Relaxed structures: P4/mbm Ta3B2(100) on Pa-3 PdSb2(110)

6 cells of Ta3B2(100) on 2 of PdSb2(110), with [001] along [001]; the film is strained by −0.7% and −1.0% in the plane and +0.5% along its normal. The learned potential PET-MAD placed the film on the substrate, for up to three pairs of terminations. DFT then relaxed up to 6 Å on each side of the interface, with the rest of the substrate held and the rest of the film rigid, and the same atoms of each slab alone.

The interface (48 B, 24 Pd, 48 Sb and 72 Ta atoms), relaxed in r2SCAN+rVV10:
192
Lattice="6.4948 0 0 0 18.3701 0 0 0 40.32" pbc="T T F"
Sb 5.562 7.727 7.432
Sb 5.562 16.912 7.432
Sb 2.937 0.08 7.593
Sb 2.937 9.265 7.593
Sb 1.048 3.631 8.7
Sb 1.048 12.816 8.7
Sb 5.732 1.179 8.804
Sb 5.732 10.364 8.804
Pd 3.31 2.295 8.926
Pd 3.325 7.045 8.889
Pd 3.31 11.48 8.926
Pd 3.325 16.23 8.889
Sb 0.78 6.939 9.713
Sb 0.78 16.124 9.713
Sb 4.112 4.688 9.794
Sb 4.112 13.873 9.794
Pd 0.043 4.621 11.017
Pd 0.043 13.806 11.017
Pd 6.472 0.016 11.112
Sb 2.37 1.169 11.088
Pd 6.472 9.201 11.112
Sb 2.37 10.354 11.088
Sb 4.066 8.078 11.167
Sb 4.066 17.263 11.167
Sb 2.484 4.607 12.142
Sb 2.484 13.792 12.142
Sb 5.674 2.357 12.198
Sb 5.674 11.542 12.198
Pd 3.247 2.296 13.367
Sb 5.674 5.728 13.367
Pd 3.247 6.889 13.367
Sb 0.821 8.05 13.367
Pd 3.247 11.481 13.367
Sb 5.674 14.913 13.367
Pd 3.247 16.074 13.367
Sb 0.821 17.235 13.367
Sb 4.068 0 14.502
Sb 0.821 2.296 14.528
Sb 4.068 9.185 14.502
Sb 0.821 11.481 14.528
Sb 4.06 3.442 15.648
Pd 6.459 4.62 15.605
Sb 2.411 5.731 15.599
Sb 2.431 14.857 15.588
Pd 6.472 9.185 15.685
Sb 4.061 12.563 15.729
Pd 0 13.766 15.728
Pd 0.001 18.348 15.68
Sb 5.658 6.883 16.812
Sb 2.384 9.094 16.756
Sb 2.408 18.279 16.817
Sb 5.857 16.063 16.865
Sb 0.81 3.466 17.804
Pd 3.329 15.94 17.776
Pd 3.247 2.318 17.867
Pd 3.23 6.825 17.921
Pd 3.132 11.399 17.964
Sb 5.588 1.13 18.068
Sb 5.617 10.322 18.063
Sb 0.683 12.739 18.302
Sb 0.863 6.685 19.131
Sb 4.034 13.58 19.247
Pd 1.457 0.679 19.268
Sb 4.487 4.672 19.292
Sb 1.098 16.37 19.463
Sb 2.098 10.022 19.943
Sb 4.528 16.734 19.924
Pd 6.182 2.819 20.414
Sb 4.053 7.878 20.384
Pd 6.276 9.052 20.374
Sb 2.532 2.803 20.466
Pd 1.286 14.023 20.752
Ta 6.045 11.983 21.29
Ta 6.24 18.352 21.342
Ta 2.749 5.733 21.393
Ta 6.097 5.884 21.429
Ta 3.061 12.1 21.401
Ta 2.762 18.239 21.476
B 6.156 14.245 22.343
B 6.077 1.996 22.426
B 2.834 8.066 22.378
B 6.133 8.122 22.38
B 2.833 14.296 22.402
B 2.91 1.947 22.509
Ta 4.499 9.976 22.611
Ta 1.234 16.127 22.617
Ta 1.194 3.848 22.715
Ta 4.501 3.841 22.676
Ta 1.228 10.011 22.672
Ta 4.49 16.113 22.65
Ta 1.248 6.837 23.544
Ta 1.248 12.966 23.521
Ta 4.513 13.008 23.515
Ta 1.239 0.728 23.61
Ta 4.502 0.708 23.602
Ta 4.482 6.832 23.55
B 2.862 5.109 23.928
B 6.097 5.115 23.936
B 6.11 11.245 23.888
B 2.886 11.261 23.89
B 2.865 17.369 23.918
B 6.114 17.361 23.915
Ta 2.872 8.885 24.603
Ta 6.103 8.876 24.62
Ta 2.857 15.015 24.618
Ta 6.126 15.007 24.604
Ta 2.871 2.76 24.662
Ta 6.097 2.754 24.661
B 2.869 0.343 25.329
B 6.11 0.341 25.33
B 2.859 6.468 25.3
B 6.103 6.475 25.297
B 2.868 12.6 25.285
B 6.124 12.593 25.283
Ta 1.232 4.717 25.744
Ta 4.487 4.719 25.744
Ta 1.242 10.835 25.724
Ta 4.492 10.846 25.72
Ta 1.24 16.957 25.737
Ta 4.491 16.955 25.743
Ta 1.24 1.649 26.643
Ta 4.489 1.648 26.646
Ta 1.243 7.775 26.621
Ta 4.488 7.776 26.625
Ta 1.241 13.894 26.619
Ta 4.492 13.897 26.619
B 2.865 3.401 27.057
B 6.112 3.401 27.057
B 2.865 9.524 27.057
B 6.112 9.524 27.057
B 2.865 15.648 27.057
B 6.112 15.648 27.057
Ta 2.865 5.797 27.729
Ta 6.112 5.797 27.729
Ta 2.865 11.921 27.729
Ta 6.112 11.921 27.729
Ta 2.865 18.044 27.729
Ta 6.112 18.044 27.729
B 2.864 2.065 28.385
B 6.111 2.065 28.385
B 2.864 8.188 28.385
B 6.111 8.188 28.385
B 2.864 14.312 28.385
B 6.111 14.312 28.385
Ta 1.24 3.836 28.832
Ta 4.487 3.836 28.832
Ta 1.24 9.959 28.832
Ta 4.487 9.959 28.832
Ta 1.24 16.083 28.832
Ta 4.487 16.083 28.832
Ta 1.24 0.744 29.709
Ta 4.488 0.744 29.709
Ta 1.24 6.867 29.709
Ta 4.488 6.867 29.709
Ta 1.24 12.99 29.709
Ta 4.488 12.99 29.709
B 2.864 5.126 30.197
B 6.112 5.126 30.197
B 2.864 11.249 30.197
B 6.112 11.249 30.197
B 2.864 17.372 30.197
B 6.112 17.372 30.197
Ta 2.864 2.729 30.777
Ta 6.111 2.729 30.777
Ta 2.864 8.852 30.777
Ta 6.111 8.852 30.777
Ta 2.864 14.976 30.777
Ta 6.111 14.976 30.777
B 2.863 0.376 31.47
B 6.11 0.376 31.47
B 2.863 6.499 31.47
B 6.11 6.499 31.47
B 2.863 12.622 31.47
B 6.11 12.622 31.47
Ta 1.24 4.737 31.995
Ta 4.487 4.737 31.995
Ta 1.24 10.86 31.995
Ta 4.487 10.86 31.995
Ta 1.24 16.984 31.995
Ta 4.487 16.984 31.995
Ta 1.239 1.708 32.762
Ta 4.487 1.708 32.762
Ta 1.239 7.831 32.762
Ta 4.487 7.831 32.762
Ta 1.239 13.954 32.762
Ta 4.487 13.954 32.762
B 2.862 3.322 32.958
B 6.11 3.322 32.958
B 2.862 9.445 32.958
B 6.11 9.445 32.958
B 2.862 15.569 32.958
B 6.11 15.569 32.958

The strained slab of P4/mbm Ta3B2(100) alone (48 B and 72 Ta atoms), relaxed in r2SCAN+rVV10:
120
Lattice="6.4948 0 0 0 18.3701 0 0 0 25.6" pbc="T T F"
Ta 2.867 5.992 7.083
Ta 6.119 5.989 7.083
Ta 2.868 12.114 7.083
Ta 6.119 12.113 7.083
Ta 2.867 18.237 7.083
Ta 6.119 18.236 7.083
B 2.87 2.026 7.93
B 6.116 2.026 7.93
B 2.87 8.15 7.93
B 6.116 8.149 7.93
B 2.87 14.273 7.93
B 6.116 14.273 7.93
Ta 1.246 3.827 8.124
Ta 4.493 3.829 8.124
Ta 1.246 9.951 8.124
Ta 4.493 9.952 8.124
Ta 1.246 16.074 8.124
Ta 4.493 16.075 8.124
Ta 1.246 0.755 9.092
Ta 4.493 0.755 9.091
Ta 1.246 6.878 9.092
Ta 4.493 6.878 9.092
Ta 1.246 13.002 9.092
Ta 4.493 13.002 9.092
B 2.869 5.126 9.415
B 6.117 5.126 9.415
B 2.869 11.249 9.415
B 6.117 11.249 9.415
B 2.869 17.373 9.415
B 6.117 17.373 9.415
Ta 2.87 2.788 10.166
Ta 6.117 2.788 10.166
Ta 2.87 8.912 10.166
Ta 6.117 8.912 10.166
Ta 2.87 15.035 10.166
Ta 6.117 15.035 10.166
B 2.87 0.371 10.862
B 6.117 0.371 10.862
B 2.87 6.494 10.862
B 6.117 6.494 10.862
B 2.87 12.617 10.862
B 6.117 12.617 10.862
Ta 1.246 4.739 11.255
Ta 4.493 4.739 11.255
Ta 1.246 10.862 11.255
Ta 4.493 10.862 11.255
Ta 1.246 16.985 11.255
Ta 4.493 16.986 11.255
Ta 1.246 1.671 12.165
Ta 4.493 1.671 12.165
Ta 1.246 7.795 12.165
Ta 4.493 7.794 12.165
Ta 1.246 13.918 12.165
Ta 4.493 13.918 12.165
B 2.87 3.42 12.592
B 6.117 3.42 12.592
B 2.87 9.543 12.592
B 6.117 9.543 12.592
B 2.87 15.667 12.592
B 6.117 15.667 12.592
Ta 2.87 5.816 13.264
Ta 6.117 5.816 13.264
Ta 2.87 11.939 13.264
Ta 6.117 11.939 13.264
Ta 2.87 18.063 13.264
Ta 6.117 18.063 13.264
B 2.869 2.084 13.92
B 6.116 2.084 13.92
B 2.869 8.207 13.92
B 6.116 8.207 13.92
B 2.869 14.33 13.92
B 6.116 14.33 13.92
Ta 1.245 3.855 14.366
Ta 4.492 3.855 14.366
Ta 1.245 9.978 14.366
Ta 4.492 9.978 14.366
Ta 1.245 16.102 14.366
Ta 4.492 16.102 14.366
Ta 1.245 0.762 15.243
Ta 4.493 0.762 15.243
Ta 1.245 6.886 15.243
Ta 4.493 6.886 15.243
Ta 1.245 13.009 15.243
Ta 4.493 13.009 15.243
B 2.869 5.145 15.732
B 6.117 5.145 15.732
B 2.869 11.268 15.732
B 6.117 11.268 15.732
B 2.869 17.391 15.732
B 6.117 17.391 15.732
Ta 2.869 2.748 16.312
Ta 6.116 2.748 16.312
Ta 2.869 8.871 16.312
Ta 6.116 8.871 16.312
Ta 2.869 14.995 16.312
Ta 6.116 14.995 16.312
B 2.868 0.394 17.005
B 6.115 0.394 17.005
B 2.868 6.518 17.005
B 6.115 6.518 17.005
B 2.868 12.641 17.005
B 6.115 12.641 17.005
Ta 1.245 4.756 17.529
Ta 4.492 4.756 17.529
Ta 1.245 10.879 17.529
Ta 4.492 10.879 17.529
Ta 1.245 17.002 17.529
Ta 4.492 17.002 17.529
Ta 1.244 1.726 18.297
Ta 4.492 1.726 18.297
Ta 1.244 7.85 18.297
Ta 4.492 7.85 18.297
Ta 1.244 13.973 18.297
Ta 4.492 13.973 18.297
B 2.867 3.341 18.493
B 6.115 3.341 18.493
B 2.867 9.464 18.493
B 6.115 9.464 18.493
B 2.867 15.587 18.493
B 6.115 15.587 18.493

The interface (48 B, 24 Pd, 48 Sb and 72 Ta atoms), relaxed in r2SCAN+rVV10:
192
Lattice="6.4948 0 0 0 18.3701 0 0 0 40.32" pbc="T T F"
Sb 5.562 7.727 7.406
Sb 5.562 16.912 7.406
Sb 2.937 0.08 7.567
Sb 2.937 9.265 7.567
Sb 1.048 3.631 8.674
Sb 1.048 12.816 8.674
Sb 5.732 1.179 8.778
Sb 5.732 10.364 8.778
Pd 3.31 2.295 8.9
Pd 3.325 7.045 8.863
Pd 3.31 11.48 8.9
Pd 3.325 16.23 8.863
Sb 0.78 6.939 9.687
Sb 0.78 16.124 9.687
Sb 4.112 4.688 9.768
Sb 4.112 13.873 9.768
Pd 0.043 4.621 10.991
Pd 0.043 13.806 10.991
Pd 6.472 0.016 11.086
Sb 2.37 1.169 11.062
Sb 4.066 8.078 11.141
Pd 6.472 9.201 11.086
Sb 2.37 10.354 11.062
Sb 4.066 17.263 11.141
Sb 2.484 4.607 12.116
Sb 2.484 13.792 12.116
Sb 5.674 2.357 12.172
Sb 5.674 11.542 12.172
Pd 3.247 2.296 13.341
Sb 5.674 5.728 13.341
Pd 3.247 6.889 13.341
Sb 0.821 8.05 13.341
Pd 3.247 11.481 13.341
Sb 5.674 14.913 13.341
Pd 3.247 16.074 13.341
Sb 0.821 17.235 13.341
Sb 4.068 0 14.476
Sb 0.821 2.296 14.502
Sb 4.068 9.185 14.476
Sb 0.821 11.481 14.502
Sb 4.086 3.431 15.641
Pd 0.013 4.629 15.573
Sb 2.467 5.755 15.624
Pd 0.019 13.778 15.645
Sb 2.45 14.906 15.569
Pd 6.47 18.344 15.646
Pd 0.028 9.184 15.687
Sb 4.089 12.607 15.691
Sb 2.38 0.036 16.804
Sb 5.781 6.873 16.775
Sb 2.448 9.101 16.782
Sb 5.834 16.056 16.882
Sb 0.866 3.314 17.677
Pd 3.285 16.066 17.724
Sb 5.59 1.1 17.941
Pd 3.28 2.353 17.946
Pd 3.372 6.826 17.922
Pd 3.319 11.393 17.887
Sb 0.998 12.723 17.953
Sb 5.799 10.398 18.051
Sb 0.987 6.68 19.173
Sb 4.44 4.715 19.39
Sb 1.185 16.761 19.69
Pd 0.99 1.202 19.813
Sb 4.361 17.119 19.796
Sb 4.469 14.065 20.019
Pd 0.438 4.193 20.074
Sb 4.277 8.075 20.098
Sb 2.405 10.277 20.071
Pd 0.967 14.1 20.215
Pd 0.152 9.004 20.393
Sb 2.882 2.642 20.729
Ta 2.686 6.04 21.688
Ta 6.029 6.181 21.725
Ta 6.045 12.206 21.733
Ta 2.766 12.364 21.745
Ta 5.976 18.288 21.721
Ta 2.747 18.25 21.773
B 1.105 1.488 22.228
B 1.131 7.702 22.24
B 4.375 1.474 22.253
B 4.303 7.644 22.327
B 1.11 13.803 22.321
B 4.438 13.8 22.334
Ta 4.382 10.08 22.52
Ta 4.418 3.988 22.577
Ta 1.126 16.129 22.575
Ta 4.387 16.129 22.623
Ta 1.133 3.952 22.669
Ta 1.145 10.122 22.65
B 1.118 0.144 23.447
B 4.352 6.301 23.435
B 4.407 12.414 23.445
B 4.363 0.154 23.479
B 1.124 6.327 23.46
B 1.13 12.449 23.471
Ta 5.99 1.996 23.848
Ta 2.756 1.993 23.882
Ta 2.725 8.129 23.865
Ta 5.998 8.137 23.885
Ta 6.01 14.244 23.934
Ta 2.764 14.253 23.929
Ta 2.745 5.031 24.72
Ta 5.995 5.039 24.707
Ta 6 11.145 24.714
Ta 2.764 11.154 24.715
Ta 2.749 17.26 24.73
Ta 5.997 17.263 24.719
B 4.373 3.303 25.143
B 1.123 3.3 25.154
B 1.127 9.432 25.163
B 4.368 9.428 25.153
B 1.13 15.553 25.161
B 4.378 15.556 25.165
Ta 1.125 0.888 25.836
Ta 4.374 0.89 25.843
Ta 1.12 7.018 25.849
Ta 4.37 7.017 25.839
Ta 1.134 13.133 25.859
Ta 4.377 13.132 25.852
B 1.123 4.628 26.487
B 4.375 4.626 26.482
B 1.129 10.75 26.486
B 4.376 10.746 26.485
B 1.125 16.873 26.488
B 4.376 16.876 26.49
Ta 2.75 2.873 26.936
Ta 5.998 2.873 26.936
Ta 2.75 8.997 26.936
Ta 5.998 8.997 26.936
Ta 2.75 15.12 26.936
Ta 5.998 15.12 26.936
Ta 2.75 5.934 27.835
Ta 5.998 5.934 27.835
Ta 2.75 12.057 27.835
Ta 5.998 12.057 27.835
Ta 2.75 18.181 27.835
Ta 5.998 18.181 27.835
B 1.126 1.565 28.271
B 4.374 1.565 28.271
B 1.126 7.688 28.271
B 4.374 7.688 28.271
B 1.126 13.811 28.271
B 4.374 13.811 28.271
Ta 1.126 3.949 28.919
Ta 4.374 3.949 28.919
Ta 1.126 10.072 28.919
Ta 4.374 10.072 28.919
Ta 1.126 16.196 28.919
Ta 4.374 16.196 28.919
B 1.125 0.231 29.6
B 4.373 0.231 29.6
B 1.125 6.355 29.6
B 4.373 6.355 29.6
B 1.125 12.478 29.6
B 4.373 12.478 29.6
Ta 2.75 1.969 30.045
Ta 5.998 1.969 30.045
Ta 2.75 8.093 30.045
Ta 5.998 8.093 30.045
Ta 2.75 14.216 30.045
Ta 5.998 14.216 30.045
Ta 2.75 5.046 30.878
Ta 5.997 5.046 30.878
Ta 2.75 11.17 30.878
Ta 5.997 11.17 30.878
Ta 2.75 17.293 30.878
Ta 5.997 17.293 30.878
B 1.126 3.217 31.285
B 4.373 3.217 31.285
B 1.126 9.341 31.285
B 4.373 9.341 31.285
B 1.126 15.464 31.285
B 4.373 15.464 31.285
Ta 1.127 0.886 32.175
Ta 4.374 0.886 32.175
Ta 1.127 7.01 32.175
Ta 4.374 7.01 32.175
Ta 1.127 13.133 32.175
Ta 4.374 13.133 32.175
B 1.126 4.559 32.474
B 4.373 4.559 32.474
B 1.126 10.683 32.474
B 4.373 10.683 32.474
B 1.126 16.806 32.474
B 4.373 16.806 32.474
Ta 2.75 3.06 32.961
Ta 5.997 3.06 32.961
Ta 2.75 9.184 32.961
Ta 5.997 9.184 32.961
Ta 2.75 15.307 32.961
Ta 5.997 15.307 32.961

The strained slab of P4/mbm Ta3B2(100) alone (48 B and 72 Ta atoms), relaxed in r2SCAN+rVV10:
120
Lattice="6.4948 0 0 0 18.3701 0 0 0 25.6" pbc="T T F"
Ta 2.763 6.099 7.207
Ta 6.01 6.099 7.207
Ta 2.763 12.223 7.207
Ta 6.01 12.223 7.207
Ta 2.763 18.346 7.207
Ta 6.01 18.346 7.207
B 1.139 1.464 7.689
B 4.386 1.464 7.689
B 1.139 7.587 7.689
B 4.386 7.587 7.689
B 1.139 13.711 7.689
B 4.386 13.711 7.689
Ta 1.139 3.941 8.005
Ta 4.386 3.941 8.005
Ta 1.139 10.064 8.005
Ta 4.386 10.064 8.005
Ta 1.139 16.188 8.005
Ta 4.386 16.188 8.005
B 1.139 0.153 8.899
B 4.386 0.153 8.899
B 1.139 6.276 8.899
B 4.386 6.276 8.899
B 1.139 12.4 8.899
B 4.386 12.4 8.899
Ta 2.763 2.024 9.286
Ta 6.01 2.024 9.286
Ta 2.763 8.147 9.286
Ta 6.01 8.147 9.286
Ta 2.763 14.27 9.286
Ta 6.01 14.27 9.286
Ta 2.763 5.03 10.136
Ta 6.01 5.03 10.136
Ta 2.763 11.153 10.136
Ta 6.01 11.153 10.136
Ta 2.763 17.277 10.136
Ta 6.01 17.277 10.136
B 1.139 3.318 10.573
B 4.386 3.318 10.573
B 1.139 9.442 10.573
B 4.386 9.442 10.573
B 1.139 15.565 10.573
B 4.386 15.565 10.573
Ta 1.139 0.905 11.257
Ta 4.386 0.905 11.257
Ta 1.139 7.028 11.257
Ta 4.386 7.028 11.257
Ta 1.139 13.151 11.257
Ta 4.386 13.151 11.257
B 1.139 4.638 11.907
B 4.386 4.638 11.907
B 1.139 10.762 11.907
B 4.386 10.762 11.907
B 1.139 16.885 11.907
B 4.386 16.885 11.907
Ta 2.763 2.887 12.351
Ta 6.01 2.887 12.351
Ta 2.763 9.011 12.351
Ta 6.01 9.011 12.351
Ta 2.763 15.134 12.351
Ta 6.01 15.134 12.351
Ta 2.763 5.948 13.25
Ta 6.01 5.948 13.25
Ta 2.763 12.071 13.25
Ta 6.01 12.071 13.25
Ta 2.763 18.195 13.25
Ta 6.01 18.195 13.25
B 1.139 1.578 13.687
B 4.386 1.578 13.687
B 1.139 7.702 13.687
B 4.386 7.702 13.687
B 1.139 13.825 13.687
B 4.386 13.825 13.687
Ta 1.139 3.963 14.335
Ta 4.386 3.963 14.335
Ta 1.139 10.086 14.335
Ta 4.386 10.086 14.335
Ta 1.139 16.21 14.335
Ta 4.386 16.21 14.335
B 1.138 0.245 15.015
B 4.385 0.245 15.015
B 1.138 6.369 15.015
B 4.385 6.369 15.015
B 1.138 12.492 15.015
B 4.385 12.492 15.015
Ta 2.763 1.983 15.461
Ta 6.01 1.983 15.461
Ta 2.763 8.107 15.461
Ta 6.01 8.107 15.461
Ta 2.763 14.23 15.461
Ta 6.01 14.23 15.461
Ta 2.762 5.06 16.294
Ta 6.01 5.06 16.294
Ta 2.762 11.184 16.294
Ta 6.01 11.184 16.294
Ta 2.762 17.307 16.294
Ta 6.01 17.307 16.294
B 1.138 3.231 16.7
B 4.386 3.231 16.7
B 1.138 9.354 16.7
B 4.386 9.354 16.7
B 1.138 15.478 16.7
B 4.386 15.478 16.7
Ta 1.139 0.9 17.59
Ta 4.386 0.9 17.59
Ta 1.139 7.024 17.59
Ta 4.386 7.024 17.59
Ta 1.139 13.147 17.59
Ta 4.386 13.147 17.59
B 1.138 4.573 17.889
B 4.386 4.573 17.889
B 1.138 10.697 17.889
B 4.386 10.697 17.889
B 1.138 16.82 17.889
B 4.386 16.82 17.889
Ta 2.762 3.074 18.377
Ta 6.01 3.074 18.377
Ta 2.762 9.198 18.377
Ta 6.01 9.198 18.377
Ta 2.762 15.321 18.377
Ta 6.01 15.321 18.377

The interface (48 B, 24 Pd, 48 Sb and 72 Ta atoms), relaxed in r2SCAN+rVV10:
192
Lattice="6.4948 0 0 0 18.3701 0 0 0 38.4" pbc="T T F"
Sb 4.124 3.426 6.696
Sb 4.124 12.611 6.696
Sb 2.329 5.694 6.752
Sb 2.329 14.879 6.752
Pd 0.186 0.031 6.936
Pd 6.419 4.656 6.913
Pd 0.186 9.216 6.936
Pd 6.419 13.841 6.913
Sb 5.53 7.008 7.622
Sb 2.709 9.177 7.576
Sb 5.53 16.193 7.622
Sb 2.709 18.362 7.576
Sb 5.715 1.158 9.012
Pd 3.298 2.26 8.985
Sb 0.918 3.454 8.956
Pd 3.195 6.923 8.986
Sb 5.715 10.344 9.012
Pd 3.298 11.445 8.985
Sb 0.918 12.639 8.956
Pd 3.195 16.108 8.986
Sb 0.716 6.918 9.98
Sb 0.716 16.103 9.98
Sb 4.075 4.617 10.058
Sb 4.075 13.802 10.058
Sb 2.425 1.13 11.242
Pd 0.007 4.61 11.224
Sb 2.425 10.315 11.242
Pd 0.007 13.795 11.224
Sb 4.06 8.014 11.251
Pd 6.487 9.169 11.269
Sb 4.06 17.199 11.251
Pd 6.487 18.354 11.269
Sb 5.674 2.296 12.378
Sb 2.426 4.593 12.404
Sb 5.674 11.481 12.378
Sb 2.426 13.777 12.404
Pd 3.247 2.296 13.539
Sb 5.674 5.728 13.539
Pd 3.247 6.889 13.539
Sb 0.821 8.05 13.539
Pd 3.247 11.481 13.539
Sb 5.674 14.913 13.539
Pd 3.247 16.074 13.539
Sb 0.821 17.235 13.539
Sb 4.005 18.361 14.634
Sb 0.798 2.269 14.719
Sb 4.102 9.208 14.712
Sb 0.856 11.473 14.717
Sb 4.182 12.773 15.676
Sb 4.021 3.385 15.823
Pd 6.414 4.546 15.823
Sb 2.398 5.713 15.793
Pd 0.051 9.185 15.84
Pd 0.113 13.807 15.847
Pd 6.342 18.339 15.829
Sb 2.518 15.085 15.889
Sb 5.513 6.957 16.834
Sb 2.242 0.041 16.87
Sb 2.405 9.107 17.079
Sb 5.656 16.004 17.058
Pd 2.987 2.232 18.068
Sb 0.468 3.289 18.267
Pd 3.245 6.887 18.266
Sb 4.928 0.333 18.527
Sb 0.345 13.118 18.452
Sb 3.515 12.835 18.602
Sb 6.384 10.18 18.769
Pd 3.54 16.188 18.755
Sb 0.778 6.248 18.891
Sb 3.991 4.438 19.069
Pd 3.594 10.255 19.1
Sb 1.041 16.815 19.165
Ta 5.204 2.257 20.498
Ta 5.113 8.201 20.536
Ta 1.909 8.317 20.535
Ta 1.911 14.35 20.525
Ta 5.148 14.351 20.498
Ta 1.9 2.193 20.563
B 3.535 15.94 21.003
B 0.254 9.843 21.088
B 3.542 9.824 21.139
B 0.263 15.937 21.105
B 0.319 3.728 21.164
B 3.513 3.734 21.166
Ta 3.509 0.015 21.316
Ta 0.286 0.031 21.381
Ta 3.494 6.138 21.384
Ta 0.277 12.217 21.427
Ta 3.539 12.19 21.395
Ta 0.253 6.156 21.546
B 3.532 2.35 22.25
B 0.284 14.594 22.244
B 3.532 14.604 22.228
B 0.286 2.353 22.294
B 0.259 8.496 22.265
B 3.52 8.473 22.264
Ta 1.903 4.205 22.728
Ta 5.15 4.196 22.715
Ta 1.895 10.312 22.705
Ta 5.152 10.3 22.715
Ta 1.909 16.443 22.669
Ta 5.142 16.438 22.651
Ta 1.906 1.081 23.517
Ta 5.144 1.082 23.507
Ta 1.896 7.22 23.542
Ta 5.14 7.216 23.545
Ta 1.902 13.334 23.516
Ta 5.151 13.336 23.515
B 0.277 17.732 23.939
B 3.526 17.729 23.936
B 0.27 5.499 23.997
B 3.523 5.498 23.972
B 0.275 11.622 23.955
B 3.526 11.617 23.959
Ta 0.277 15.325 24.634
Ta 3.524 15.323 24.632
Ta 0.276 3.07 24.663
Ta 3.527 3.067 24.656
Ta 0.275 9.203 24.657
Ta 3.518 9.199 24.657
B 0.275 0.684 25.279
B 3.526 0.681 25.281
B 0.273 6.815 25.307
B 3.518 6.808 25.303
B 0.277 12.941 25.286
B 3.524 12.937 25.285
Ta 1.899 5.06 25.74
Ta 5.146 5.06 25.74
Ta 1.899 11.184 25.74
Ta 5.146 11.184 25.74
Ta 1.899 17.307 25.74
Ta 5.146 17.307 25.74
Ta 1.899 1.997 26.639
Ta 5.146 1.997 26.639
Ta 1.899 8.121 26.639
Ta 5.146 8.121 26.639
Ta 1.899 14.244 26.639
Ta 5.146 14.244 26.639
B 0.275 3.751 27.075
B 3.522 3.751 27.075
B 0.275 9.875 27.075
B 3.522 9.875 27.075
B 0.275 15.998 27.075
B 3.522 15.998 27.075
Ta 0.275 0.012 27.724
Ta 3.522 0.012 27.724
Ta 0.275 6.136 27.724
Ta 3.522 6.136 27.724
Ta 0.275 12.259 27.724
Ta 3.522 12.259 27.724
B 0.274 2.418 28.404
B 3.521 2.418 28.404
B 0.274 8.542 28.404
B 3.521 8.542 28.404
B 0.274 14.665 28.404
B 3.521 14.665 28.404
Ta 1.899 4.156 28.85
Ta 5.146 4.156 28.85
Ta 1.899 10.279 28.85
Ta 5.146 10.279 28.85
Ta 1.899 16.403 28.85
Ta 5.146 16.403 28.85
Ta 1.898 1.11 29.683
Ta 5.146 1.11 29.683
Ta 1.898 7.233 29.683
Ta 5.146 7.233 29.683
Ta 1.898 13.357 29.683
Ta 5.146 13.357 29.683
B 0.274 5.404 30.089
B 3.522 5.404 30.089
B 0.274 11.527 30.089
B 3.522 11.527 30.089
B 0.274 17.651 30.089
B 3.522 17.651 30.089
Ta 0.275 3.073 30.979
Ta 3.522 3.073 30.979
Ta 0.275 9.197 30.979
Ta 3.522 9.197 30.979
Ta 0.275 15.32 30.979
Ta 3.522 15.32 30.979
B 0.274 0.623 31.278
B 3.522 0.623 31.278
B 0.274 6.746 31.278
B 3.522 6.746 31.278
B 0.274 12.87 31.278
B 3.522 12.87 31.278
Ta 1.898 5.247 31.766
Ta 5.146 5.247 31.766
Ta 1.898 11.37 31.766
Ta 5.146 11.37 31.766
Ta 1.898 17.494 31.766
Ta 5.146 17.494 31.766
